Relaxed structures from a DFT study of these cases:
- an O vacancy with added S near the interface of amorphous SiO2 on amorphous InGaZnO4 (model 2)
- an O vacancy near the interface of amorphous SiO2 on amorphous InGaZnO4 (model 2)

They can include metastable forms and reference structures, such as a clean host or a free molecule. Learned potentials proposed many of the starting structures, and made any amorphous part.

A periodic cell (Ga20In20O149SSi35Zn20, charge +1, net moment 1 μB), relaxed in r2SCAN:
245
Lattice="11 0 0 0 11 0 0 0 26.7144" pbc="T T T"
In 8.38 5.761 0.071
In 10.99 9.039 0.083
Zn 9.003 1.174 0.227
O 6.967 1.452 0.18
O 3.528 9.055 0.175
Zn 10.722 3.518 0.6
O 7.22 3.951 0.551
O 6.708 6.897 0.747
O 6.79 9.474 0.908
Zn 5.87 0.148 0.951
O 9.715 10.565 1.024
Ga 2.539 10.524 1.112
Zn 2.657 7.568 1.246
O 9.732 7.842 1.327
Zn 2.342 2.549 1.707
O 3.943 6.228 1.681
O 4.22 0.062 1.802
O 9.537 2.416 1.788
O 1.425 9.191 1.822
O 1.011 4.078 2.007
O 9.071 5.333 2.081
O 1.617 0.85 2.182
Zn 10.699 6.551 2.336
In 8.459 9.222 2.28
Zn 10.564 0.743 2.442
In 7.882 3.434 2.575
In 5.705 6.644 2.577
O 1.475 6.84 2.93
O 3.477 3.301 3.007
In 2.811 5.238 3.167
O 6.598 2.011 3.386
O 7.449 7.633 3.451
Ga 4.561 10.248 3.455
O 8.955 10.841 3.537
O 6.741 5.063 3.63
Ga 1.604 8.592 3.635
O 3.514 8.753 3.699
O 6.372 10.18 3.739
In 0.046 3.604 3.778
Ga 8.481 5.984 3.817
Zn 4.801 2.38 4.005
O 0.13 1.629 4.242
Zn 1.914 0.852 4.281
Ga 7.322 0.665 4.441
O 9.129 4.061 4.384
O 4.414 6.239 4.411
O 10.054 6.734 4.41
O 3.864 0.604 4.5
O 0.871 10.015 4.622
Zn 10.075 0.051 5.147
O 1.521 4.65 5.055
Zn 6.873 8.655 5.108
Ga 5.72 5.133 5.307
Ga 3.699 7.701 5.438
O 1.777 7.783 5.526
O 8.64 1.304 5.65
O 4.572 3.62 5.601
O 5.023 8.998 5.936
O 8.34 9.546 6.032
Ga 2.75 3.613 6.081
In 0.234 6.334 6.096
O 6.618 6.727 6.115
O 6.189 0.944 6.212
O 2.312 1.803 6.21
In 9.006 3.26 6.378
O 7.031 4.224 6.388
In 4.317 0.027 6.504
Ga 1.08 9.474 6.461
O 10.968 10.982 6.914
O 3.937 6.684 7.037
O 9.521 5.33 7.094
Zn 6.103 2.696 7.219
Zn 7.852 0.394 7.294
Ga 7.705 5.8 7.318
O 2.68 9.872 7.251
Ga 0.861 1.518 7.374
O 10.854 3.043 7.358
O 10.862 8.312 7.418
Zn 5.538 7.735 7.481
Ga 9.047 8.82 7.53
O 2.783 4.09 7.844
O 7.99 2.282 8.088
O 1.046 6.095 8.171
Ga 2.936 5.91 8.341
O 8.176 7.416 8.345
O 4.393 0.612 8.562
Zn 10.911 4.533 8.621
O 8.395 10.134 8.722
Zn 3.339 2.501 8.829
O 1.642 1.498 9.039
O 5.37 3.05 8.963
O 5.417 8.794 8.996
O 7.118 5.276 9.055
Ga 0.641 7.806 9.219
In 3.505 9.699 9.169
O 2.553 7.746 9.589
Ga 8.571 2.694 9.775
O 4.053 5.68 9.831
Ga 8.686 6.159 9.815
Ga 5.591 4.636 9.893
O 0.551 9.584 9.961
Zn 9.885 10.585 9.951
O 9.95 1.523 10.104
O 9.464 4.375 10.055
O 10.29 7.087 10.219
In 7.087 8.956 10.188
In 5.23 1.268 10.429
Ga 0.675 2.032 10.495
O 3.673 2.642 10.79
O 1.013 3.821 10.929
O 7.309 2.06 11.022
Ga 3.601 7.066 11.137
O 7.845 7.153 11.137
O 3.498 10.614 11.052
O 6.112 10.548 11.303
O 8.788 9.751 11.43
Ga 2.756 3.941 11.649
O 5.833 4.713 11.726
In 1.553 10.095 11.732
O 5.232 7.82 11.767
O 0.898 1.06 12.005
Zn 10.545 4.606 12.062
In 9.65 7.943 12.24
O 2.937 5.702 12.287
In 7.69 0.342 12.4
O 2.716 8.332 12.359
Zn 6.794 3.274 12.585
In 6.59 6.47 12.692
In 4.483 9.621 12.673
O 10.846 6.336 12.828
Zn 1.508 7.051 13.264
O 0.271 9.096 13.271
O 6.161 1.701 13.421
O 2.877 3.322 13.383
S 8.407 4.633 13.36
O 10.751 3.184 13.8
O 8.091 7.675 13.754
In 1.401 1.828 13.866
O 2.249 10.714 13.853
O 8.665 0.235 14.114
O 5.518 10.385 14.238
In 3.532 5.027 14.301
O 5.307 6.238 14.412
Si 1.034 9.869 14.512
Si 5.612 0.913 14.749
Si 9.689 3.718 14.881
O 2.244 6.457 15.111
O 4.176 1.489 15.245
O 0.034 10.973 15.153
Si 8.204 7.877 15.36
Si 9.44 10.655 15.364
O 8.681 2.719 15.635
O 4.073 8.239 15.643
O 9.244 9.072 15.614
O 1.763 2.495 15.74
Si 5.343 7.241 15.73
O 1.48 8.86 15.674
O 6.67 8.116 15.854
O 6.576 1.173 16.031
O 10.3 4.689 16.029
Si 2.572 7.751 16.059
Si 3.266 2.399 16.204
O 4.017 3.945 16.188
O 8.705 6.639 16.246
Si 8.003 1.627 16.629
O 8.997 0.37 16.737
O 5.125 6.226 16.969
Si 9.55 5.611 17.148
Si 4.762 4.737 17.456
O 2.549 7.541 17.643
O 3.245 1.93 17.734
O 6.077 3.953 17.865
O 7.894 2.205 18.128
O 8.552 4.76 18.079
O 10.557 6.356 18.165
O 0.783 0.795 18.433
Si 7.489 3.682 18.613
O 3.725 4.787 18.665
Si 2.06 1.775 18.824
Si 2.613 7.938 19.211
O 1.438 3.2 19.265
O 9.884 9.786 19.295
O 3.03 9.473 19.48
Si 10.876 0.063 19.583
Si 10.885 6.609 19.744
O 1.179 7.562 19.832
O 2.904 1.094 20.031
O 3.704 7.044 19.977
Si 3.844 5.455 20.146
O 7.371 3.755 20.212
O 9.95 1.155 20.371
O 0.146 5.169 20.466
O 9.728 7.458 20.512
O 0.976 10.505 20.648
Si 2.573 10.605 20.559
Si 1.284 4.022 20.653
O 5.301 5.248 20.735
Si 9.312 9.018 20.651
O 2.678 4.773 21.024
O 7.717 9.075 21.002
Si 6.501 4.427 21.402
Si 9.407 0.624 21.815
O 1.003 2.914 21.8
O 7.785 0.569 21.928
O 9.836 10.014 21.88
O 3.19 10.461 22.017
Si 7.251 10.043 22.249
O 5.831 3.264 22.292
O 7.369 5.465 22.251
O 5.66 9.908 22.345
O 10.05 1.564 22.958
Si 4.398 10.617 23.049
Si 0.48 2.298 23.19
O 4.842 1.118 23.425
O 9.633 4.99 23.409
O 8.826 7.411 23.388
Si 8.272 5.882 23.518
Si 5.275 2.644 23.648
O 7.84 9.745 23.743
O 1.389 1.232 24.037
O 3.924 3.385 24.217
O 0.5 3.5 24.26
O 0.935 6.035 24.296
Si 8.869 8.675 24.4
O 3.894 9.927 24.412
Si 10.786 4.909 24.509
O 6.432 2.828 24.782
O 3.211 7.357 24.836
O 7.548 5.627 24.913
O 10.299 9.2 24.87
Si 2.043 6.391 25.417
Si 4 8.664 25.396
O 5.58 8.316 25.464
Si 1.194 1.272 25.658
Si 3.438 3.541 25.745
O 8.167 8.169 25.808
O 2.725 4.973 25.954
O 10.231 4.923 26.058
O 10.769 1.828 26.199
O 2.359 2.371 26.281
O 1.521 10.817 26.281
Si 6.34 2.909 26.397
O 1.285 7.167 26.618
Si 6.739 8.241 26.551
O 4.735 3.186 26.704

A periodic cell (Ga20In20O149SSi35Zn20, charge +2), relaxed in r2SCAN:
245
Lattice="11 0 0 0 11 0 0 0 26.7144" pbc="T T T"
O 4.741 3.183 0.001
In 8.369 5.744 0.052
In 0.005 9.044 0.084
Zn 9.014 1.178 0.221
O 6.981 1.45 0.193
O 3.542 9.043 0.19
Zn 10.73 3.523 0.593
O 7.225 3.945 0.554
O 6.712 6.892 0.752
Zn 5.878 0.142 0.942
O 6.803 9.472 0.91
O 9.739 10.579 1.042
Ga 2.558 10.521 1.114
Zn 2.66 7.571 1.256
O 9.752 7.874 1.353
Zn 2.341 2.54 1.696
O 3.938 6.222 1.682
O 4.231 0.064 1.808
O 9.55 2.423 1.8
O 1.444 9.191 1.83
O 1.022 4.073 2.006
O 9.081 5.345 2.071
O 1.625 0.841 2.206
Zn 10.703 6.555 2.332
In 8.454 9.226 2.294
Zn 10.548 0.736 2.464
In 7.881 3.433 2.573
In 5.706 6.639 2.575
O 1.483 6.844 2.921
O 3.468 3.28 3.012
In 2.808 5.225 3.163
O 6.6 2.012 3.394
O 7.45 7.628 3.453
Ga 4.572 10.241 3.458
O 8.963 10.845 3.537
O 6.745 5.059 3.624
Ga 1.616 8.594 3.646
O 3.529 8.742 3.699
O 6.384 10.179 3.748
In 0.039 3.599 3.766
Ga 8.486 5.985 3.809
Zn 4.799 2.365 4.005
O 0.121 1.614 4.227
Zn 1.917 0.855 4.305
Ga 7.329 0.67 4.448
O 9.129 4.06 4.38
O 4.414 6.223 4.409
O 10.062 6.729 4.407
O 3.868 0.59 4.512
O 0.886 10.016 4.633
O 1.519 4.648 5.044
Zn 6.887 8.646 5.112
Zn 10.059 0.011 5.171
Ga 5.724 5.122 5.301
Ga 3.707 7.685 5.438
O 1.785 7.774 5.524
O 4.573 3.608 5.599
O 8.646 1.303 5.66
O 5.035 8.98 5.937
O 8.371 9.536 6.016
Ga 2.748 3.614 6.071
In 0.236 6.329 6.097
O 6.621 6.719 6.112
O 6.196 0.937 6.216
O 2.278 1.81 6.179
In 9.004 3.258 6.376
O 7.031 4.219 6.386
Ga 1.091 9.466 6.468
In 4.344 10.994 6.51
O 10.973 10.97 6.926
O 3.941 6.671 7.041
O 9.524 5.324 7.098
Zn 6.099 2.693 7.212
Zn 7.86 0.402 7.303
Ga 7.707 5.796 7.314
O 2.692 9.864 7.254
Ga 0.853 1.515 7.374
O 10.843 3.036 7.369
O 10.869 8.302 7.419
Zn 5.542 7.72 7.485
Ga 9.054 8.814 7.529
O 2.784 4.079 7.838
O 7.976 2.288 8.097
O 1.047 6.083 8.173
Ga 2.936 5.901 8.345
O 8.178 7.412 8.342
O 4.397 0.61 8.562
Zn 10.908 4.528 8.624
O 8.392 10.13 8.715
Zn 3.351 2.498 8.826
O 1.66 1.498 9.03
O 5.361 3.053 8.957
O 5.418 8.792 8.99
O 7.123 5.266 9.052
Ga 0.641 7.796 9.217
In 3.507 9.689 9.174
O 2.551 7.735 9.589
Ga 8.572 2.686 9.782
O 4.047 5.665 9.843
Ga 8.681 6.159 9.815
Ga 5.596 4.638 9.893
O 0.541 9.576 9.956
Zn 9.876 10.582 9.953
O 9.961 1.52 10.081
O 9.464 4.371 10.077
O 10.288 7.083 10.223
In 7.082 8.96 10.185
In 5.237 1.258 10.427
Ga 0.684 2.017 10.489
O 3.685 2.638 10.787
O 1.021 3.806 10.923
O 7.31 2.053 11.029
Ga 3.587 7.057 11.146
O 7.836 7.153 11.133
O 3.488 10.601 11.054
O 6.1 10.543 11.305
O 8.778 9.751 11.428
Ga 2.757 3.932 11.651
O 5.856 4.713 11.727
In 1.543 10.074 11.725
O 5.215 7.824 11.773
O 0.895 1.045 12
Zn 10.536 4.58 12.03
In 9.64 7.947 12.235
O 2.928 5.688 12.299
In 7.662 0.317 12.43
O 2.697 8.31 12.361
Zn 6.814 3.277 12.574
In 6.58 6.489 12.694
In 4.454 9.618 12.694
O 10.832 6.312 12.805
Zn 1.495 7.027 13.287
O 0.274 9.065 13.274
O 6.182 1.73 13.447
O 2.89 3.297 13.379
S 8.428 4.649 13.369
O 8.091 7.681 13.745
O 10.759 3.189 13.795
O 2.267 10.684 13.834
In 1.401 1.807 13.859
O 8.708 0.266 14.098
O 5.557 10.402 14.209
In 3.534 5.005 14.313
O 5.316 6.214 14.411
Si 1.049 9.846 14.507
Si 5.627 0.921 14.763
Si 9.709 3.714 14.895
O 2.244 6.442 15.113
O 0.061 10.968 15.135
O 4.182 1.468 15.258
Si 8.213 7.882 15.354
Si 9.461 10.668 15.353
O 8.676 2.726 15.622
O 4.082 8.218 15.628
O 9.242 9.088 15.596
O 1.768 2.489 15.723
Si 5.353 7.219 15.731
O 1.491 8.844 15.672
O 6.677 8.099 15.849
O 6.595 1.161 16.041
O 10.315 4.681 16.043
Si 2.582 7.736 16.064
Si 3.267 2.385 16.21
O 4.017 3.929 16.192
O 8.741 6.645 16.222
Si 8.021 1.63 16.634
O 9.031 0.386 16.727
O 5.134 6.204 16.967
Si 9.554 5.615 17.152
Si 4.761 4.72 17.466
O 2.566 7.536 17.646
O 3.224 1.916 17.736
O 6.067 3.922 17.876
O 7.921 2.211 18.128
O 8.525 4.776 18.057
O 10.554 6.352 18.177
O 0.771 0.789 18.445
Si 7.49 3.682 18.615
O 3.716 4.784 18.665
Si 2.049 1.766 18.838
Si 2.619 7.933 19.219
O 1.434 3.194 19.273
O 9.874 9.782 19.31
O 3.033 9.468 19.488
Si 10.87 0.055 19.599
Si 10.886 6.606 19.756
O 1.181 7.559 19.83
O 2.899 1.086 20.041
O 3.706 7.036 19.985
O 7.385 3.754 20.214
Si 3.843 5.447 20.15
O 9.949 1.148 20.391
O 0.148 5.167 20.476
O 9.732 7.454 20.527
Si 2.571 10.596 20.569
Si 1.285 4.018 20.661
O 5.305 5.233 20.726
Si 9.309 9.012 20.667
O 0.974 10.493 20.656
O 2.681 4.764 21.031
O 7.715 9.066 21.022
Si 6.51 4.426 21.4
Si 9.407 0.617 21.834
O 1.002 2.911 21.81
O 9.835 10.007 21.899
O 7.785 0.562 21.952
O 3.185 10.453 22.029
O 7.377 5.475 22.238
O 5.847 3.267 22.301
Si 7.248 10.036 22.266
O 5.657 9.903 22.365
O 10.053 1.556 22.978
Si 4.394 10.617 23.058
Si 0.482 2.294 23.198
O 4.834 1.121 23.427
O 9.635 4.982 23.41
O 8.845 7.405 23.4
Si 8.277 5.878 23.509
Si 5.279 2.643 23.648
O 7.834 9.732 23.763
O 1.397 1.231 24.046
O 3.933 3.39 24.225
O 0.504 3.495 24.273
O 0.938 6.034 24.304
Si 8.874 8.67 24.408
O 3.895 9.932 24.431
Si 10.79 4.907 24.508
O 6.436 2.815 24.789
O 3.217 7.354 24.849
O 7.538 5.618 24.898
O 10.3 9.211 24.882
Si 2.046 6.389 25.423
Si 4.01 8.66 25.4
O 5.591 8.317 25.47
Si 1.203 1.272 25.664
Si 3.447 3.542 25.75
O 8.183 8.149 25.82
O 2.726 4.971 25.967
O 10.231 4.926 26.059
O 10.78 1.827 26.214
O 2.368 2.369 26.294
O 1.532 10.818 26.296
Si 6.343 2.902 26.399
O 1.289 7.169 26.627
Si 6.75 8.235 26.554

A periodic cell (Ga20In20O149SSi35Zn20, charge +1, net moment 1 μB), relaxed in r2SCAN:
245
Lattice="11 0 0 0 11 0 0 0 26.7144" pbc="T T T"
O 4.766 3.168 0.018
In 0.008 9.016 0.036
In 8.473 5.862 0.148
O 3.512 9.05 0.105
Zn 9.049 1.152 0.241
O 7.026 1.496 0.228
Zn 10.758 3.505 0.598
O 7.237 4.012 0.609
O 6.697 6.937 0.735
O 6.784 9.504 0.91
Zn 5.904 0.201 0.972
O 9.756 10.521 0.99
Ga 2.549 10.498 1.081
Zn 2.683 7.556 1.218
O 9.72 7.76 1.244
Zn 2.375 2.511 1.717
O 3.954 6.218 1.692
O 4.233 0.031 1.775
O 9.59 2.414 1.828
O 1.454 9.151 1.806
O 1.055 4.052 2.005
O 9.119 5.319 2.127
O 1.634 0.815 2.158
In 8.485 9.206 2.229
Zn 10.587 0.686 2.434
Zn 10.716 6.57 2.362
In 7.904 3.427 2.583
In 5.724 6.633 2.573
O 3.499 3.272 3.03
O 1.487 6.819 2.955
In 2.812 5.207 3.15
O 6.618 1.977 3.353
O 7.473 7.622 3.434
Ga 4.57 10.224 3.428
O 8.945 10.781 3.524
O 6.756 5.057 3.648
Ga 1.657 8.573 3.628
In 0.028 3.553 3.734
O 3.56 8.709 3.696
Ga 8.499 5.981 3.842
O 6.364 10.156 3.764
Zn 4.835 2.34 4.005
Zn 1.932 0.801 4.243
O 0.167 1.6 4.255
Ga 7.381 0.63 4.389
O 9.145 4.071 4.405
O 4.416 6.201 4.435
O 10.057 6.771 4.432
O 3.87 0.575 4.478
O 0.938 9.98 4.622
O 1.522 4.611 5.041
Zn 10.088 0.066 5.128
Zn 6.89 8.648 5.094
Ga 5.733 5.121 5.314
Ga 3.725 7.654 5.466
O 8.625 1.33 5.623
O 4.606 3.579 5.61
O 1.819 7.751 5.561
Ga 2.764 3.57 6.032
O 5.022 8.958 5.966
In 0.264 6.307 6.072
O 6.649 6.748 6.109
O 8.303 9.559 6.077
O 6.159 0.934 6.219
O 2.353 1.761 6.241
In 8.989 3.247 6.38
O 7.023 4.241 6.432
Ga 1.103 9.455 6.461
In 4.322 10.982 6.475
O 10.968 10.937 6.918
O 9.522 5.339 7.094
O 4.001 6.633 7.102
Zn 7.845 0.384 7.244
Zn 6.077 2.676 7.178
Ga 0.844 1.488 7.335
Ga 7.717 5.826 7.312
O 2.691 9.863 7.283
O 10.84 3.018 7.354
Zn 5.572 7.743 7.508
O 10.892 8.303 7.464
Ga 9.099 8.859 7.531
O 2.823 4.024 7.807
O 7.951 2.271 8.092
O 1.087 6.083 8.138
Ga 2.939 5.821 8.321
O 8.219 7.464 8.38
O 4.432 0.595 8.559
Zn 10.908 4.539 8.58
Zn 3.346 2.35 8.673
O 8.444 10.168 8.739
O 1.63 1.454 9.006
O 5.399 3.046 8.99
O 6.984 5.441 9.048
O 5.427 8.787 9.04
Ga 0.649 7.771 9.248
In 3.506 9.701 9.191
O 2.58 7.739 9.625
Ga 8.562 2.665 9.762
Ga 8.627 6.197 9.815
Ga 5.582 4.638 9.921
Zn 9.952 10.608 9.943
O 9.362 4.391 9.963
O 3.85 5.459 9.98
O 9.97 1.545 10.12
In 7.163 8.979 10.138
O 0.55 9.521 10.067
O 10.374 6.851 10.223
In 5.29 1.192 10.427
Ga 0.686 2.134 10.414
O 3.801 2.715 10.622
O 1.032 3.985 10.627
O 7.313 2.007 11.005
O 3.541 10.674 11.065
Ga 3.487 7.157 11.213
O 7.88 7.203 11.203
Ga 2.815 4.227 11.266
O 6.177 10.484 11.328
O 8.835 9.793 11.445
Zn 10.647 5.136 11.568
O 5.893 4.69 11.731
O 5.179 7.718 11.792
In 1.546 10.238 11.815
O 1.061 1.245 11.922
O 2.69 5.853 12.275
In 7.746 0.354 12.432
In 9.566 8.065 12.425
O 2.69 8.503 12.428
Zn 6.896 3.263 12.596
In 4.567 9.583 12.612
In 6.605 6.409 12.741
O 3.032 3.371 12.892
O 10.813 6.503 12.882
S 8.668 4.486 13.241
O 6.164 1.668 13.345
O 0.186 9.271 13.333
Zn 1.433 7.288 13.376
In 1.657 2.06 13.78
O 8.044 7.563 13.912
O 1.99 10.983 14.011
O 10.766 2.657 14.235
In 3.308 5.028 14.192
O 5.402 10.379 14.246
O 8.446 10.976 14.247
O 5.18 6.148 14.368
Si 0.845 10.038 14.647
Si 5.514 0.925 14.653
O 4.043 1.567 14.987
Si 9.697 3.553 14.965
O 2.143 6.538 15.107
O 2.395 3.525 15.364
Si 8.108 7.709 15.545
O 10.771 10.884 15.471
O 4.012 8.255 15.586
O 1.453 8.947 15.649
Si 9.189 10.564 15.589
O 8.477 2.796 15.723
Si 5.169 7.134 15.703
O 9.013 8.981 15.905
O 6.354 1.221 15.998
O 10.36 4.612 16.014
O 6.555 7.863 15.98
Si 3.502 2.609 16.105
Si 2.508 7.819 16.058
O 8.656 6.455 16.393
O 4.751 3.562 16.498
Si 7.735 1.704 16.674
O 8.668 0.407 16.867
O 4.678 6.154 16.885
Si 9.682 5.497 17.201
O 2.74 1.833 17.262
Si 4.977 4.739 17.584
O 2.458 7.669 17.647
O 7.448 2.343 18.126
O 6.483 4.785 18.088
O 10.672 6.371 18.141
O 0.586 0.767 18.347
O 8.994 4.488 18.26
Si 1.889 1.73 18.615
Si 7.614 3.827 18.737
O 3.937 4.481 18.774
O 1.376 3.155 19.183
Si 2.629 7.88 19.238
O 9.87 9.719 19.299
Si 10.815 0.026 19.57
O 3.109 9.371 19.628
O 2.916 1.032 19.655
Si 10.919 6.568 19.75
O 3.729 6.871 19.826
O 1.223 7.5 19.922
Si 3.868 5.311 20.176
O 7.447 3.801 20.333
O 9.887 1.111 20.359
O 0.124 5.108 20.448
O 9.735 7.4 20.5
Si 2.61 10.665 20.467
Si 1.243 3.939 20.601
O 1.008 10.562 20.582
Si 9.305 8.955 20.656
O 5.25 5.189 20.942
O 2.633 4.681 20.989
O 7.711 9.012 21.006
Si 6.508 4.388 21.515
O 0.974 2.813 21.738
Si 9.38 0.575 21.811
O 7.759 0.519 21.898
O 9.846 9.973 21.862
O 3.252 10.822 21.92
Si 7.216 10.001 22.224
O 5.902 3.132 22.331
O 5.62 9.882 22.29
O 7.309 5.444 22.397
O 10.031 1.51 22.951
Si 4.399 10.64 23.022
Si 0.466 2.246 23.159
O 9.631 4.992 23.43
O 8.82 7.41 23.399
O 4.976 1.026 23.625
Si 8.281 5.886 23.594
Si 5.354 2.586 23.721
O 7.815 9.736 23.717
O 1.384 1.202 24.022
O 3.979 3.327 24.234
O 0.494 3.467 24.205
O 3.773 9.808 24.249
O 0.968 5.988 24.286
Si 8.863 8.691 24.388
Si 10.803 4.879 24.506
O 6.504 2.882 24.836
O 3.265 7.27 24.836
O 10.304 9.203 24.831
O 7.613 5.666 25.019
Si 3.988 8.64 25.331
Si 2.071 6.337 25.412
O 5.587 8.39 25.425
Si 1.206 1.25 25.645
Si 3.474 3.495 25.756
O 8.161 8.236 25.808
O 2.739 4.917 25.96
O 10.273 4.901 26.063
O 10.793 1.824 26.198
O 2.394 2.321 26.273
O 1.519 10.789 26.258
Si 6.39 2.954 26.448
Si 6.725 8.282 26.537
O 1.313 7.137 26.599

A periodic cell (Ga20In20O149SSi35Zn20, charge +1, net moment 1 μB), relaxed in r2SCAN:
245
Lattice="11 0 0 0 11 0 0 0 26.7144" pbc="T T T"
O 4.773 3.171 0.016
In 0.019 9.02 0.029
In 8.482 5.871 0.147
O 3.522 9.042 0.108
Zn 9.057 1.157 0.235
O 7.037 1.503 0.222
Zn 10.766 3.51 0.591
O 7.244 4.021 0.606
O 6.703 6.944 0.736
O 6.795 9.513 0.904
Zn 5.921 0.214 0.983
O 9.768 10.524 0.976
Ga 2.562 10.498 1.074
Zn 2.692 7.55 1.215
O 9.733 7.763 1.237
Zn 2.384 2.517 1.713
O 3.969 6.218 1.692
O 4.245 0.028 1.768
O 9.597 2.418 1.813
O 1.463 9.152 1.796
O 1.066 4.059 1.995
O 1.648 0.817 2.144
O 9.132 5.327 2.118
In 8.497 9.209 2.22
Zn 10.599 0.692 2.419
Zn 10.732 6.571 2.353
In 7.919 3.434 2.577
In 5.736 6.643 2.578
O 1.502 6.821 2.946
O 3.505 3.274 3.026
In 2.832 5.213 3.155
O 6.626 1.98 3.328
O 7.488 7.629 3.432
Ga 4.583 10.225 3.422
O 8.953 10.785 3.506
O 6.774 5.065 3.645
Ga 1.673 8.575 3.615
In 0.052 3.559 3.73
O 3.574 8.71 3.692
Ga 8.516 5.99 3.833
O 6.377 10.16 3.756
Zn 4.85 2.35 4.002
Zn 1.952 0.812 4.23
O 0.18 1.602 4.231
Ga 7.388 0.64 4.377
O 9.167 4.083 4.389
O 4.437 6.214 4.442
O 10.072 6.78 4.428
O 3.893 0.581 4.467
O 0.957 9.985 4.602
O 1.539 4.626 5.033
Zn 10.098 0.067 5.1
Zn 6.903 8.659 5.092
Ga 5.756 5.124 5.314
Ga 3.738 7.665 5.471
O 8.646 1.344 5.589
O 4.621 3.596 5.593
O 1.828 7.753 5.553
Ga 2.785 3.578 6.023
O 5.039 8.966 5.964
In 0.284 6.309 6.064
O 6.67 6.76 6.115
O 8.322 9.571 6.068
O 6.19 0.955 6.203
O 2.362 1.771 6.196
In 9.015 3.253 6.356
O 7.056 4.255 6.424
Ga 1.123 9.463 6.438
In 4.347 0.007 6.467
O 10.97 10.933 6.887
O 9.554 5.344 7.092
O 3.996 6.648 7.117
Zn 7.877 0.414 7.222
Zn 6.134 2.685 7.206
Ga 0.862 1.48 7.295
O 10.887 3.029 7.292
Ga 7.751 5.839 7.304
O 2.71 9.864 7.257
Zn 5.583 7.739 7.502
O 10.917 8.319 7.463
Ga 9.128 8.888 7.52
O 2.827 4.04 7.796
O 8.06 2.28 8.075
O 1.083 6.095 8.168
Ga 2.944 5.825 8.342
O 8.28 7.485 8.384
O 4.452 0.602 8.535
Zn 10.946 4.506 8.536
Zn 3.349 2.382 8.685
O 8.46 10.197 8.726
O 1.636 1.388 8.954
O 5.5 3.054 8.989
O 7.005 5.494 9.036
O 5.438 8.784 9.032
Ga 0.654 7.81 9.231
In 3.53 9.728 9.164
O 2.567 7.763 9.616
Ga 8.618 2.696 9.751
Ga 8.629 6.231 9.822
Ga 5.607 4.644 9.872
Zn 9.947 10.663 9.936
O 9.396 4.448 9.993
O 3.869 5.461 10.009
O 10.024 1.584 10.111
In 7.161 9.057 10.102
O 0.507 9.537 10.083
O 10.387 6.939 10.297
In 5.251 1.332 10.398
Ga 0.779 2.103 10.389
O 3.595 2.575 10.63
O 1.09 3.966 10.55
O 7.396 2.072 11.042
O 3.47 10.639 11.044
Ga 3.391 7.162 11.225
O 7.836 7.233 11.199
Ga 2.88 4.141 11.273
O 6.132 10.579 11.277
Zn 10.88 5.237 11.374
O 8.809 9.82 11.448
O 5.957 4.732 11.704
O 5.088 7.762 11.773
In 1.513 10.229 11.811
O 1.022 1.238 11.943
O 2.517 5.861 12.234
In 7.705 0.381 12.42
In 9.488 8.054 12.402
Zn 6.938 3.314 12.543
O 2.614 8.488 12.458
In 4.51 9.631 12.569
In 6.484 6.505 12.708
O 10.618 6.328 12.915
O 3.013 3.463 12.985
O 6.186 1.759 13.368
Zn 1.291 7.265 13.369
O 0.153 9.104 13.411
S 8.573 4.61 13.548
In 1.695 2.057 13.767
O 7.968 7.585 13.905
O 1.912 10.947 13.99
O 10.797 2.711 14.212
In 3.173 5.081 14.238
O 5.364 10.445 14.189
O 8.342 10.932 14.248
O 5.088 6.178 14.339
Si 5.487 0.982 14.632
Si 0.789 10.008 14.669
O 3.999 1.597 14.966
Si 9.77 3.528 15.069
O 2.022 6.612 15.116
O 10.679 10.881 15.412
O 2.355 3.551 15.458
Si 8.064 7.679 15.544
O 3.969 8.255 15.626
Si 9.106 10.537 15.581
Si 5.107 7.111 15.707
O 8.529 2.745 15.752
O 1.425 9.032 15.765
O 8.954 8.957 15.918
O 6.322 1.251 15.988
O 6.517 7.784 16.013
Si 3.469 2.607 16.131
O 10.419 4.576 16.12
Si 2.454 7.858 16.098
O 8.683 6.426 16.351
O 4.75 3.499 16.556
Si 7.702 1.689 16.69
O 4.593 6.094 16.847
O 8.601 0.369 16.876
Si 9.682 5.508 17.239
O 2.725 1.772 17.262
Si 4.947 4.715 17.597
O 2.424 7.646 17.68
O 7.423 2.361 18.124
O 6.461 4.812 18.078
O 10.644 6.405 18.176
O 8.965 4.51 18.283
O 0.566 0.75 18.359
Si 1.874 1.709 18.62
Si 7.58 3.847 18.74
O 3.933 4.466 18.809
O 1.371 3.144 19.175
Si 2.611 7.872 19.268
O 9.86 9.703 19.32
Si 10.801 0.013 19.59
O 3.094 9.364 19.646
O 2.9 1.023 19.669
Si 10.905 6.567 19.788
O 3.721 6.865 19.838
O 1.214 7.489 19.969
Si 3.852 5.307 20.202
O 7.409 3.809 20.33
O 9.87 1.101 20.368
O 0.104 5.09 20.447
O 9.724 7.394 20.543
Si 2.597 10.66 20.486
Si 1.229 3.924 20.598
O 0.995 10.555 20.602
Si 9.292 8.949 20.683
O 2.608 4.679 21
O 5.225 5.196 20.984
O 7.697 9.011 21.022
Si 6.492 4.389 21.533
O 0.961 2.792 21.727
Si 9.365 0.575 21.826
O 7.745 0.52 21.909
O 9.833 9.973 21.881
O 3.244 10.825 21.934
Si 7.203 10.002 22.24
O 5.901 3.12 22.334
O 5.609 9.88 22.3
O 7.311 5.44 22.401
O 10.02 1.513 22.961
Si 4.391 10.64 23.036
Si 0.461 2.242 23.159
O 9.64 5.006 23.422
O 8.812 7.419 23.394
O 4.974 1.023 23.639
Si 8.285 5.891 23.594
Si 5.355 2.583 23.729
O 7.808 9.74 23.73
O 1.384 1.2 24.017
O 3.983 3.33 24.233
O 0.499 3.472 24.191
O 0.979 5.989 24.279
O 3.765 9.805 24.258
Si 8.863 8.695 24.39
Si 10.81 4.885 24.499
O 6.509 2.887 24.835
O 3.28 7.263 24.835
O 10.308 9.203 24.825
O 7.621 5.666 25.019
Si 3.996 8.634 25.334
Si 2.08 6.336 25.408
O 5.597 8.395 25.421
Si 1.214 1.248 25.641
Si 3.48 3.496 25.756
O 8.168 8.233 25.81
O 2.742 4.916 25.96
O 10.28 4.905 26.054
O 10.802 1.827 26.189
O 1.531 10.786 26.25
O 2.402 2.319 26.265
Si 6.398 2.96 26.449
Si 6.731 8.287 26.537
O 1.32 7.139 26.592
